Relaxed structures from a DFT study of these cases:
- AsH3 adsorbed on amorphous Si3N4 with 4.3 NH2 and 4.3 NH per nm²
- the reaction AsH3 → AsH2* + H* (with the H going to the surface's N, opening one of the surface's Si-N bonds) on amorphous Si3N4 with 4.3 NH2 and 4.3 NH per nm²
- the reaction N-H* + AsH3 → N-AsH2* + H2 on amorphous Si3N4 with 4.3 NH2 and 4.3 NH per nm²

They can include metastable forms and reference structures, such as a clean host or a free molecule. Learned potentials proposed many of the starting structures, and made any amorphous part.

A slab (AsH31N46Si31), relaxed in r2SCAN+rVV10 with the first 39 atoms held:
109
Lattice="10.7284 0 0 0.5929 10.8538 0 0 0 27.5" pbc="T T F"
H 2.188 4.547 6
H 5.754 2.33 6.18
H 10.494 4.26 6.169
H 3.997 7.335 6.398
H 6.981 8.052 6.418
H 3.483 2.948 6.589
H 6.258 10.457 6.727
H 5.228 4.858 6.786
Si 1.007 4.578 6.898
H 1.956 8.568 7.009
H 10.335 1.802 7.178
N 3.734 6.919 7.282
Si 5.192 1.868 7.478
N 3.711 2.662 7.536
N 8.811 6.255 7.483
H 2.967 10.382 7.474
N 5.474 0.144 7.553
H 8.732 0.884 7.606
H 11.187 8.916 7.608
N 0.959 6.191 7.706
Si 7.428 7.49 7.714
N 8.138 0.096 7.828
Si 4.791 5.75 7.882
Si 2.231 7.385 7.867
N 10.335 8.554 8.019
N 1.193 3.546 8.276
Si 10.277 6.88 8.401
N 3.258 10.443 8.433
Si 10.619 2.415 8.501
N 6.178 6.616 8.522
Si 6.696 0.455 8.708
N 6.376 2.136 8.84
Si 2.89 3.427 8.774
Si 9.291 9.658 8.783
Si 8.696 4.95 8.914
N 7.897 8.588 8.904
N 9.094 3.269 8.985
N 3.942 4.813 9.137
N 2.371 7.853 9.543
Si 2.261 0.795 9.616
N 0.538 1.137 9.561
Si 3.485 9.261 9.629
Si 7.496 3.03 9.838
N 9.803 5.96 9.787
N 7.274 4.741 9.891
N 3.076 2.261 9.998
N 4.98 8.626 9.998
Si 6.639 8.917 10.039
Si 6.424 6.199 10.216
N 7.1 10.531 10.344
N 9.644 10.519 10.316
Si 3.916 5.099 10.823
N 3.426 10.559 10.807
Si 10.524 0.267 10.898
Si 1.96 7.071 11.1
N 7.037 7.589 11.098
N 5.012 6.284 11.248
N 2.29 5.348 11.267
Si 10.039 5.742 11.449
N 7.787 2.46 11.458
Si 8.422 10.339 11.511
Si 3.651 2.449 11.623
N 4.629 3.795 11.598
Si 4.7 7.944 11.613
N 0.963 9.682 11.612
N 10.531 4.113 11.831
N 11.107 7.056 11.76
N 3.032 7.996 12.137
N 4.74 1.27 12.24
N 10.479 1.355 12.27
Si 9.435 2.774 12.275
Si 4.378 10.706 12.262
Si 1.468 4.264 12.397
Si 10.635 8.577 12.425
N 8.956 8.865 12.377
Si 6.448 1.777 12.542
H 5.077 4.027 12.478
N 8.725 6.02 12.509
Si 7.92 7.507 12.541
N 2.223 2.695 12.583
N 5.26 9.277 12.587
Si 2.144 9.367 12.84
N 7.383 0.392 12.898
Si 1.268 1.398 13.226
H 8.589 5.325 13.235
N 2.945 10.832 13.316
H 5.773 9.115 13.447
H 7.851 10.676 13.723
N 6.192 2.863 13.837
N 9.007 3.2 13.909
N 0.857 8.817 13.877
N 1.609 4.979 13.957
N 7.035 7.628 14.033
H 1.275 5.925 14.076
H 6.914 3.468 14.194
H 6.442 6.842 14.272
H 8.572 2.439 14.42
H 5.37 2.788 14.412
H 9.852 3.439 14.419
H 0.97 8.159 14.634
H 3.631 7.014 14.692
N 0.784 1.821 14.835
H 1.375 4.4 14.751
H 7.608 7.844 14.839
H 10.73 1.271 15.171
H 1.54 1.707 15.5
H 3.733 9.011 15.55
As 4.029 7.603 16.031
H 2.621 7.435 16.577

A slab (AsH31N46Si31), relaxed in r2SCAN+rVV10 with the first 39 atoms held:
109
Lattice="10.7284 0 0 0.5929 10.8538 0 0 0 27.5" pbc="T T F"
H 2.188 4.547 6
H 5.754 2.33 6.18
H 10.494 4.26 6.169
H 3.997 7.335 6.398
H 6.981 8.052 6.418
H 3.483 2.948 6.589
H 6.258 10.457 6.727
H 5.228 4.858 6.786
Si 1.007 4.578 6.898
H 1.956 8.568 7.009
H 10.335 1.802 7.178
N 3.734 6.919 7.282
Si 5.192 1.868 7.478
N 3.711 2.662 7.536
N 8.811 6.255 7.483
H 2.967 10.382 7.474
N 5.474 0.144 7.553
H 8.732 0.884 7.606
H 11.187 8.916 7.608
N 0.959 6.191 7.706
Si 7.428 7.49 7.714
N 8.138 0.096 7.828
Si 4.791 5.75 7.882
Si 2.231 7.385 7.867
N 10.335 8.554 8.019
N 1.193 3.546 8.276
Si 10.277 6.88 8.401
N 3.258 10.443 8.433
Si 10.619 2.415 8.501
N 6.178 6.616 8.522
Si 6.696 0.455 8.708
N 6.376 2.136 8.84
Si 2.89 3.427 8.774
Si 9.291 9.658 8.783
Si 8.696 4.95 8.914
N 7.897 8.588 8.904
N 9.094 3.269 8.985
N 3.942 4.813 9.137
N 2.371 7.853 9.543
Si 2.262 0.795 9.615
N 0.541 1.138 9.56
Si 3.486 9.261 9.629
Si 7.496 3.029 9.837
N 9.8 5.963 9.787
N 7.275 4.741 9.893
N 3.076 2.262 9.998
N 4.98 8.625 9.999
Si 6.639 8.917 10.04
Si 6.425 6.201 10.217
N 7.103 10.531 10.343
N 9.647 10.523 10.312
Si 3.921 5.096 10.823
N 3.427 10.559 10.807
Si 10.528 0.267 10.896
Si 1.965 7.069 11.103
N 7.035 7.591 11.103
N 5.012 6.284 11.247
N 2.297 5.346 11.276
Si 10.033 5.743 11.448
N 7.787 2.456 11.456
Si 8.428 10.338 11.507
Si 3.656 2.45 11.621
N 4.64 3.79 11.592
Si 4.703 7.945 11.616
N 0.968 9.68 11.608
N 10.522 4.109 11.815
N 11.111 7.051 11.761
N 3.036 7.994 12.141
N 4.741 1.268 12.238
N 10.485 1.354 12.269
Si 9.433 2.77 12.27
Si 4.378 10.706 12.262
Si 1.455 4.26 12.386
Si 10.641 8.576 12.419
N 8.966 8.864 12.363
Si 6.45 1.77 12.538
H 5.099 4.012 12.47
N 8.727 6.026 12.517
Si 7.923 7.515 12.546
N 2.227 2.705 12.585
N 5.26 9.278 12.589
Si 2.147 9.368 12.838
N 7.386 0.386 12.896
Si 1.273 1.403 13.226
H 8.577 5.324 13.233
N 2.943 10.835 13.314
H 5.782 9.125 13.445
H 7.849 10.665 13.717
N 6.192 2.858 13.832
N 9.005 3.191 13.905
N 0.861 8.813 13.875
N 1.529 4.98 13.958
H 4.508 5.702 14.035
H 1.105 5.894 14.048
N 7.064 7.683 14.043
H 6.923 3.443 14.206
H 6.408 6.958 14.309
H 8.57 2.423 14.406
H 5.399 2.73 14.44
H 9.854 3.412 14.417
H 0.974 8.145 14.623
H 1.24 4.375 14.717
N 0.797 1.85 14.832
H 7.661 7.879 14.836
H 10.78 1.272 15.205
As 4.207 5.222 15.438
H 1.573 1.802 15.482
H 3.52 6.523 15.801
H 5.552 5.734 15.97

A slab (AsH31N46Si31), relaxed in r2SCAN+rVV10 with the first 39 atoms held:
109
Lattice="10.7284 0 0 0.5929 10.8538 0 0 0 27.5" pbc="T T F"
H 2.188 4.547 6
H 5.754 2.33 6.18
H 10.494 4.26 6.169
H 3.997 7.335 6.398
H 6.981 8.052 6.418
H 3.483 2.948 6.589
H 6.258 10.457 6.727
H 5.228 4.858 6.786
Si 1.007 4.578 6.898
H 1.956 8.568 7.009
H 10.335 1.802 7.178
N 3.734 6.919 7.282
Si 5.192 1.868 7.478
N 3.711 2.662 7.536
N 8.811 6.255 7.483
H 2.967 10.382 7.474
N 5.474 0.144 7.553
H 8.732 0.884 7.606
H 11.187 8.916 7.608
N 0.959 6.191 7.706
Si 7.428 7.49 7.714
N 8.138 0.096 7.828
Si 4.791 5.75 7.882
Si 2.231 7.385 7.867
N 10.335 8.554 8.019
N 1.193 3.546 8.276
Si 10.277 6.88 8.401
N 3.258 10.443 8.433
Si 10.619 2.415 8.501
N 6.178 6.616 8.522
Si 6.696 0.455 8.708
N 6.376 2.136 8.84
Si 2.89 3.427 8.774
Si 9.291 9.658 8.783
Si 8.696 4.95 8.914
N 7.897 8.588 8.904
N 9.094 3.269 8.985
N 3.942 4.813 9.137
N 2.371 7.853 9.543
Si 2.262 0.795 9.616
N 0.54 1.137 9.561
Si 3.487 9.261 9.63
Si 7.496 3.029 9.837
N 9.801 5.963 9.785
N 7.274 4.741 9.891
N 3.075 2.263 9.999
N 4.981 8.626 10.001
Si 6.64 8.917 10.041
Si 6.426 6.2 10.216
N 7.103 10.531 10.344
N 9.647 10.522 10.314
Si 3.919 5.097 10.822
N 3.429 10.559 10.807
Si 10.527 0.267 10.897
Si 1.964 7.07 11.104
N 7.039 7.589 11.101
N 5.013 6.284 11.247
N 2.296 5.346 11.277
Si 10.035 5.742 11.445
N 7.786 2.458 11.456
Si 8.427 10.339 11.508
Si 3.654 2.449 11.623
N 4.637 3.792 11.594
Si 4.703 7.945 11.617
N 0.967 9.682 11.611
N 10.524 4.107 11.809
N 11.109 7.051 11.762
N 3.035 7.995 12.141
N 4.741 1.269 12.239
N 10.483 1.357 12.268
Si 9.43 2.772 12.27
Si 4.379 10.706 12.263
Si 1.453 4.257 12.385
Si 10.641 8.576 12.424
N 8.965 8.865 12.368
Si 6.449 1.774 12.543
H 5.09 4.028 12.469
N 8.723 6.019 12.508
Si 7.927 7.511 12.544
N 2.227 2.703 12.589
N 5.263 9.277 12.59
Si 2.146 9.368 12.841
N 7.386 0.389 12.896
Si 1.27 1.399 13.227
H 8.595 5.323 13.236
N 2.944 10.834 13.315
H 5.761 9.113 13.458
H 7.861 10.678 13.724
N 6.197 2.838 13.855
N 9.001 3.211 13.897
N 0.863 8.81 13.877
N 1.519 4.969 13.962
N 7.071 7.658 14.047
H 4.481 5.755 14.059
H 1.058 5.863 14.067
H 6.868 3.52 14.167
H 6.513 6.866 14.343
H 8.514 2.482 14.407
H 5.33 2.835 14.364
H 9.846 3.415 14.423
H 0.984 8.14 14.623
H 1.258 4.346 14.716
N 0.782 1.827 14.835
H 7.659 7.938 14.821
H 10.723 1.283 15.167
H 1.535 1.71 15.504
As 3.993 5.912 15.485
H 3.908 4.412 15.691
H 5.427 5.932 16.035

A slab (AsH31N46Si31), relaxed in r2SCAN+rVV10 with the first 39 atoms held:
109
Lattice="10.7284 0 0 0.5929 10.8538 0 0 0 27.5" pbc="T T F"
H 2.188 4.547 6
H 5.754 2.33 6.18
H 10.494 4.26 6.169
H 3.997 7.335 6.398
H 6.981 8.052 6.418
H 3.483 2.948 6.589
H 6.258 10.457 6.727
H 5.228 4.858 6.786
Si 1.007 4.578 6.898
H 1.956 8.568 7.009
H 10.335 1.802 7.178
N 3.734 6.919 7.282
Si 5.192 1.868 7.478
N 3.711 2.662 7.536
N 8.811 6.255 7.483
H 2.967 10.382 7.474
N 5.474 0.144 7.553
H 8.732 0.884 7.606
H 11.187 8.916 7.608
N 0.959 6.191 7.706
Si 7.428 7.49 7.714
N 8.138 0.096 7.828
Si 4.791 5.75 7.882
Si 2.231 7.385 7.867
N 10.335 8.554 8.019
N 1.193 3.546 8.276
Si 10.277 6.88 8.401
N 3.258 10.443 8.433
Si 10.619 2.415 8.501
N 6.178 6.616 8.522
Si 6.696 0.455 8.708
N 6.376 2.136 8.84
Si 2.89 3.427 8.774
Si 9.291 9.658 8.783
Si 8.696 4.95 8.914
N 7.897 8.588 8.904
N 9.094 3.269 8.985
N 3.942 4.813 9.137
N 2.371 7.853 9.543
Si 2.262 0.795 9.616
N 0.54 1.137 9.561
Si 3.486 9.261 9.63
Si 7.496 3.029 9.837
N 9.801 5.963 9.786
N 7.274 4.741 9.892
N 3.076 2.263 9.999
N 4.981 8.626 10
Si 6.64 8.917 10.041
Si 6.426 6.2 10.216
N 7.103 10.531 10.344
N 9.647 10.522 10.313
Si 3.919 5.097 10.822
N 3.428 10.559 10.807
Si 10.527 0.267 10.897
Si 1.964 7.069 11.104
N 7.037 7.59 11.101
N 5.013 6.284 11.247
N 2.296 5.346 11.277
Si 10.035 5.742 11.445
N 7.786 2.458 11.456
Si 8.427 10.339 11.509
Si 3.654 2.449 11.623
N 4.636 3.792 11.595
Si 4.703 7.945 11.616
N 0.967 9.681 11.612
N 10.523 4.107 11.808
N 11.11 7.051 11.762
N 3.036 7.995 12.141
N 4.741 1.269 12.24
N 10.482 1.356 12.268
Si 9.431 2.772 12.269
Si 4.379 10.705 12.263
Si 1.453 4.256 12.384
Si 10.641 8.576 12.424
N 8.965 8.865 12.368
Si 6.449 1.774 12.543
H 5.091 4.025 12.471
N 8.726 6.021 12.511
Si 7.926 7.512 12.544
N 2.226 2.701 12.587
N 5.262 9.277 12.59
Si 2.146 9.367 12.841
N 7.386 0.389 12.897
Si 1.269 1.398 13.227
H 8.588 5.321 13.232
N 2.944 10.834 13.315
H 5.768 9.116 13.455
H 7.859 10.676 13.723
N 6.196 2.845 13.849
N 9.004 3.21 13.898
N 0.863 8.809 13.877
N 1.52 4.963 13.962
N 7.067 7.66 14.045
H 4.48 5.804 14.1
H 1.059 5.857 14.072
H 6.881 3.508 14.174
H 6.483 6.88 14.324
H 8.533 2.472 14.41
H 5.34 2.827 14.377
H 9.848 3.428 14.417
H 0.986 8.138 14.622
H 1.263 4.336 14.715
N 0.782 1.825 14.835
H 7.66 7.906 14.827
H 10.72 1.285 15.165
H 1.534 1.7 15.504
As 3.944 6.015 15.501
H 3.91 4.525 15.781
H 5.358 6.12 16.09

A slab (AsH31N46Si31), relaxed in r2SCAN+rVV10 with the first 39 atoms held:
109
Lattice="10.7284 0 0 0.5929 10.8538 0 0 0 27.5" pbc="T T F"
H 2.188 4.547 6
H 5.754 2.33 6.18
H 10.494 4.26 6.169
H 3.997 7.335 6.398
H 6.981 8.052 6.418
H 3.483 2.948 6.589
H 6.258 10.457 6.727
H 5.228 4.858 6.786
Si 1.007 4.578 6.898
H 1.956 8.568 7.009
H 10.335 1.802 7.178
N 3.734 6.919 7.282
Si 5.192 1.868 7.478
N 3.711 2.662 7.536
N 8.811 6.255 7.483
H 2.967 10.382 7.474
N 5.474 0.144 7.553
H 8.732 0.884 7.606
H 11.187 8.916 7.608
N 0.959 6.191 7.706
Si 7.428 7.49 7.714
N 8.138 0.096 7.828
Si 4.791 5.75 7.882
Si 2.231 7.385 7.867
N 10.335 8.554 8.019
N 1.193 3.546 8.276
Si 10.277 6.88 8.401
N 3.258 10.443 8.433
Si 10.619 2.415 8.501
N 6.178 6.616 8.522
Si 6.696 0.455 8.708
N 6.376 2.136 8.84
Si 2.89 3.427 8.774
Si 9.291 9.658 8.783
Si 8.696 4.95 8.914
N 7.897 8.588 8.904
N 9.094 3.269 8.985
N 3.942 4.813 9.137
N 2.371 7.853 9.543
Si 2.261 0.795 9.616
N 0.539 1.137 9.561
Si 3.485 9.261 9.629
Si 7.496 3.029 9.838
N 9.803 5.96 9.787
N 7.274 4.741 9.891
N 3.077 2.261 9.997
N 4.98 8.626 9.998
Si 6.638 8.917 10.039
Si 6.423 6.199 10.216
N 7.101 10.531 10.344
N 9.644 10.521 10.316
Si 3.916 5.099 10.823
N 3.427 10.559 10.808
Si 10.524 0.267 10.898
Si 1.961 7.07 11.099
N 7.035 7.59 11.099
N 5.011 6.283 11.248
N 2.29 5.348 11.267
Si 10.039 5.742 11.449
N 7.787 2.46 11.458
Si 8.423 10.34 11.51
Si 3.652 2.448 11.622
N 4.63 3.794 11.597
Si 4.702 7.944 11.613
N 0.964 9.682 11.611
N 10.53 4.113 11.83
N 11.108 7.056 11.76
N 3.033 7.996 12.136
N 4.741 1.269 12.24
N 10.479 1.355 12.27
Si 9.435 2.774 12.275
Si 4.378 10.706 12.263
Si 1.467 4.262 12.396
Si 10.636 8.577 12.424
N 8.957 8.865 12.375
Si 6.448 1.777 12.542
H 5.078 4.026 12.477
N 8.725 6.021 12.509
Si 7.921 7.508 12.541
N 2.223 2.695 12.582
N 5.259 9.276 12.589
Si 2.144 9.368 12.839
N 7.383 0.391 12.899
Si 1.268 1.398 13.226
H 8.588 5.325 13.234
N 2.944 10.833 13.316
H 5.777 9.117 13.447
H 7.85 10.674 13.722
N 6.193 2.862 13.838
N 9.007 3.201 13.908
N 0.858 8.817 13.877
N 1.607 4.977 13.957
N 7.04 7.635 14.036
H 1.27 5.922 14.076
H 6.912 3.471 14.193
H 6.439 6.855 14.277
H 8.569 2.442 14.42
H 5.368 2.789 14.41
H 9.852 3.439 14.419
H 3.624 7.013 14.596
H 0.97 8.158 14.634
H 1.37 4.396 14.749
N 0.784 1.823 14.835
H 7.622 7.841 14.839
H 10.73 1.274 15.171
H 1.541 1.711 15.5
H 3.731 8.907 15.661
As 4.008 7.453 15.994
H 2.594 7.244 16.505

A slab (H28N46Si31), relaxed in r2SCAN+rVV10 with the first 39 atoms held:
105
Lattice="10.7284 0 0 0.5929 10.8538 0 0 0 27.5" pbc="T T F"
H 2.188 4.547 6
H 5.754 2.33 6.18
H 10.494 4.26 6.169
H 3.997 7.335 6.398
H 6.981 8.052 6.418
H 3.483 2.948 6.589
H 6.258 10.457 6.727
H 5.228 4.858 6.786
Si 1.007 4.578 6.898
H 1.956 8.568 7.009
H 10.335 1.802 7.178
N 3.734 6.919 7.282
Si 5.192 1.868 7.478
N 3.711 2.662 7.536
N 8.811 6.255 7.483
H 2.967 10.382 7.474
N 5.474 0.144 7.553
H 8.732 0.884 7.606
H 11.187 8.916 7.608
N 0.959 6.191 7.706
Si 7.428 7.49 7.714
N 8.138 0.096 7.828
Si 4.791 5.75 7.882
Si 2.231 7.385 7.867
N 10.335 8.554 8.019
N 1.193 3.546 8.276
Si 10.277 6.88 8.401
N 3.258 10.443 8.433
Si 10.619 2.415 8.501
N 6.178 6.616 8.522
Si 6.696 0.455 8.708
N 6.376 2.136 8.84
Si 2.89 3.427 8.774
Si 9.291 9.658 8.783
Si 8.696 4.95 8.914
N 7.897 8.588 8.904
N 9.094 3.269 8.985
N 3.942 4.813 9.137
N 2.371 7.853 9.543
Si 2.261 0.794 9.617
N 0.539 1.138 9.562
Si 3.486 9.261 9.628
Si 7.497 3.029 9.837
N 9.802 5.958 9.785
N 7.273 4.739 9.889
N 3.075 2.261 9.998
N 4.979 8.624 10
Si 6.639 8.917 10.04
Si 6.425 6.198 10.216
N 7.1 10.531 10.344
N 9.644 10.521 10.315
Si 3.918 5.097 10.823
N 3.428 10.558 10.807
Si 10.523 0.27 10.898
Si 1.96 7.071 11.097
N 7.036 7.589 11.098
N 5.013 6.282 11.248
N 2.294 5.349 11.276
Si 10.04 5.743 11.447
N 7.788 2.459 11.458
Si 8.424 10.341 11.509
Si 3.648 2.447 11.624
N 4.627 3.792 11.6
Si 4.701 7.943 11.615
N 0.966 9.687 11.613
N 11.104 7.063 11.739
N 10.531 4.11 11.819
N 3.033 7.988 12.148
N 4.739 1.27 12.244
N 10.476 1.355 12.271
Si 9.436 2.778 12.275
Si 4.377 10.704 12.263
Si 1.458 4.264 12.396
Si 10.636 8.576 12.417
N 8.958 8.867 12.371
Si 6.449 1.777 12.539
H 5.092 4.015 12.474
N 8.721 6.018 12.501
Si 7.924 7.509 12.538
N 2.217 2.694 12.585
N 5.262 9.275 12.588
Si 2.141 9.364 12.842
N 7.384 0.392 12.899
Si 1.265 1.392 13.228
H 8.622 5.349 13.255
N 2.944 10.827 13.317
H 5.761 9.112 13.456
H 7.841 10.668 13.716
N 6.199 2.88 13.823
N 9.021 3.216 13.909
N 0.857 8.798 13.874
N 1.47 5.009 13.952
H 1.892 5.922 14.033
N 7.054 7.64 14.04
H 6.949 3.449 14.185
H 6.461 6.856 14.285
H 8.637 2.45 14.45
H 5.413 2.76 14.441
H 9.854 3.535 14.395
H 0.954 8.086 14.583
H 1.676 4.427 14.749
N 0.784 1.803 14.839
H 7.654 7.84 14.831
H 10.697 1.292 15.154
H 1.524 1.634 15.511

A slab (AsH29N46Si31), relaxed in r2SCAN+rVV10 with the first 39 atoms held:
107
Lattice="10.7284 0 0 0.5929 10.8538 0 0 0 27.5" pbc="T T F"
H 2.188 4.547 6
H 5.754 2.33 6.18
H 10.494 4.26 6.169
H 3.997 7.335 6.398
H 6.981 8.052 6.418
H 3.483 2.948 6.589
H 6.258 10.457 6.727
H 5.228 4.858 6.786
Si 1.007 4.578 6.898
H 1.956 8.568 7.009
H 10.335 1.802 7.178
N 3.734 6.919 7.282
Si 5.192 1.868 7.478
N 3.711 2.662 7.536
N 8.811 6.255 7.483
H 2.967 10.382 7.474
N 5.474 0.144 7.553
H 8.732 0.884 7.606
H 11.187 8.916 7.608
N 0.959 6.191 7.706
Si 7.428 7.49 7.714
N 8.138 0.096 7.828
Si 4.791 5.75 7.882
Si 2.231 7.385 7.867
N 10.335 8.554 8.019
N 1.193 3.546 8.276
Si 10.277 6.88 8.401
N 3.258 10.443 8.433
Si 10.619 2.415 8.501
N 6.178 6.616 8.522
Si 6.696 0.455 8.708
N 6.376 2.136 8.84
Si 2.89 3.427 8.774
Si 9.291 9.658 8.783
Si 8.696 4.95 8.914
N 7.897 8.588 8.904
N 9.094 3.269 8.985
N 3.942 4.813 9.137
N 2.371 7.853 9.543
Si 2.262 0.795 9.615
N 0.54 1.136 9.558
Si 3.484 9.262 9.631
Si 7.499 3.028 9.837
N 9.794 5.969 9.783
N 7.276 4.74 9.895
N 3.081 2.26 9.994
N 4.979 8.627 10
Si 6.638 8.919 10.039
Si 6.424 6.2 10.215
N 7.104 10.531 10.344
N 9.648 10.519 10.317
Si 3.923 5.091 10.826
N 3.422 10.56 10.811
Si 10.532 0.265 10.9
Si 1.964 7.063 11.103
N 7.033 7.591 11.1
N 5.013 6.281 11.248
N 2.298 5.337 11.281
Si 10.027 5.747 11.438
N 7.793 2.455 11.456
Si 8.427 10.337 11.511
Si 3.651 2.446 11.62
N 4.637 3.789 11.609
Si 4.703 7.944 11.614
N 0.964 9.674 11.613
N 10.508 4.114 11.787
N 11.107 7.046 11.758
N 3.035 7.986 12.143
N 4.74 1.266 12.232
N 10.496 1.356 12.265
Si 9.447 2.757 12.27
Si 4.373 10.705 12.268
Si 1.427 4.235 12.363
Si 10.636 8.57 12.425
N 8.959 8.861 12.374
Si 6.449 1.768 12.535
H 5.093 4.009 12.49
N 8.729 6.03 12.516
Si 7.915 7.514 12.545
N 2.211 2.696 12.564
N 5.26 9.277 12.588
Si 2.141 9.356 12.843
N 7.378 0.383 12.9
H 8.534 5.318 13.209
Si 1.279 1.387 13.265
N 2.94 10.816 13.326
H 5.757 9.119 13.458
H 7.878 10.677 13.734
N 6.258 2.892 13.83
N 9.091 3.191 13.921
N 0.861 8.792 13.873
N 1.31 4.834 13.996
N 7.033 7.635 14.038
H 7.141 3.351 14.061
H 0.984 5.792 14.066
H 9.853 3.753 14.293
H 6.41 6.869 14.267
H 8.981 2.39 14.534
H 2.165 4.749 14.533
H 0.962 8.133 14.63
H 3.905 2.63 14.762
H 7.615 7.824 14.843
N 0.861 1.664 14.905
H 0.767 2.622 15.214
H 5.248 1.037 15.344
As 5.295 2.568 15.386
H 1.424 1.138 15.557

A slab (AsH31N46Si31), relaxed in r2SCAN+rVV10 with the first 39 atoms held:
109
Lattice="10.7284 0 0 0.5929 10.8538 0 0 0 27.5" pbc="T T F"
H 2.188 4.547 6
H 5.754 2.33 6.18
H 10.494 4.26 6.169
H 3.997 7.335 6.398
H 6.981 8.052 6.418
H 3.483 2.948 6.589
H 6.258 10.457 6.727
H 5.228 4.858 6.786
Si 1.007 4.578 6.898
H 1.956 8.568 7.009
H 10.335 1.802 7.178
N 3.734 6.919 7.282
Si 5.192 1.868 7.478
N 3.711 2.662 7.536
N 8.811 6.255 7.483
H 2.967 10.382 7.474
N 5.474 0.144 7.553
H 8.732 0.884 7.606
H 11.187 8.916 7.608
N 0.959 6.191 7.706
Si 7.428 7.49 7.714
N 8.138 0.096 7.828
Si 4.791 5.75 7.882
Si 2.231 7.385 7.867
N 10.335 8.554 8.019
N 1.193 3.546 8.276
Si 10.277 6.88 8.401
N 3.258 10.443 8.433
Si 10.619 2.415 8.501
N 6.178 6.616 8.522
Si 6.696 0.455 8.708
N 6.376 2.136 8.84
Si 2.89 3.427 8.774
Si 9.291 9.658 8.783
Si 8.696 4.95 8.914
N 7.897 8.588 8.904
N 9.094 3.269 8.985
N 3.942 4.813 9.137
N 2.371 7.853 9.543
Si 2.255 0.796 9.612
N 0.535 1.143 9.567
Si 3.473 9.262 9.639
Si 7.492 3.032 9.843
N 9.795 5.972 9.788
N 7.276 4.75 9.899
N 3.076 2.263 9.996
N 4.975 8.64 9.99
Si 6.624 8.93 10.009
Si 6.406 6.203 10.219
N 7.102 10.532 10.34
N 9.65 10.52 10.302
Si 3.917 5.082 10.823
N 3.396 10.564 10.81
Si 10.523 0.264 10.901
Si 2 7.074 11.113
N 6.941 7.639 11.146
N 4.995 6.275 11.23
N 2.302 5.342 11.281
Si 10.053 5.748 11.446
N 7.772 2.459 11.464
Si 8.433 10.296 11.487
Si 3.642 2.438 11.623
N 4.636 3.779 11.615
Si 4.78 7.95 11.63
N 0.958 9.676 11.617
N 10.525 4.105 11.797
N 0.413 7.041 11.759
N 3.077 8.023 12.138
N 4.718 1.243 12.224
N 10.452 1.351 12.278
Si 9.42 2.783 12.267
N 8.968 8.82 12.311
Si 4.325 10.7 12.278
Si 1.453 4.254 12.386
Si 10.641 8.553 12.412
Si 6.425 1.739 12.529
H 5.008 4.061 12.515
N 8.757 6.039 12.524
N 2.21 2.688 12.579
Si 7.9 7.49 12.561
N 5.223 9.285 12.694
H 6.186 9.577 12.832
N 7.265 0.277 12.856
Si 2.133 9.357 12.851
H 8.514 5.268 13.141
Si 1.244 1.4 13.234
N 2.906 10.833 13.327
H 7.583 0.001 13.772
N 6.231 2.727 13.91
N 8.989 3.267 13.875
N 0.846 8.791 13.876
N 1.54 4.956 13.958
N 6.988 7.42 14.006
H 6.766 3.568 14.058
H 1.132 5.872 14.08
H 5.323 2.775 14.344
H 6.264 8.076 14.254
H 8.422 2.628 14.419
H 9.824 3.477 14.413
H 3.814 6.901 14.602
H 0.951 8.129 14.631
H 1.297 4.342 14.725
N 0.76 1.848 14.834
H 7.444 7.041 14.821
H 10.689 1.329 15.176
As 4.318 5.689 15.351
H 1.509 1.737 15.508
H 3.165 5.717 16.337
H 5.188 6.531 16.282
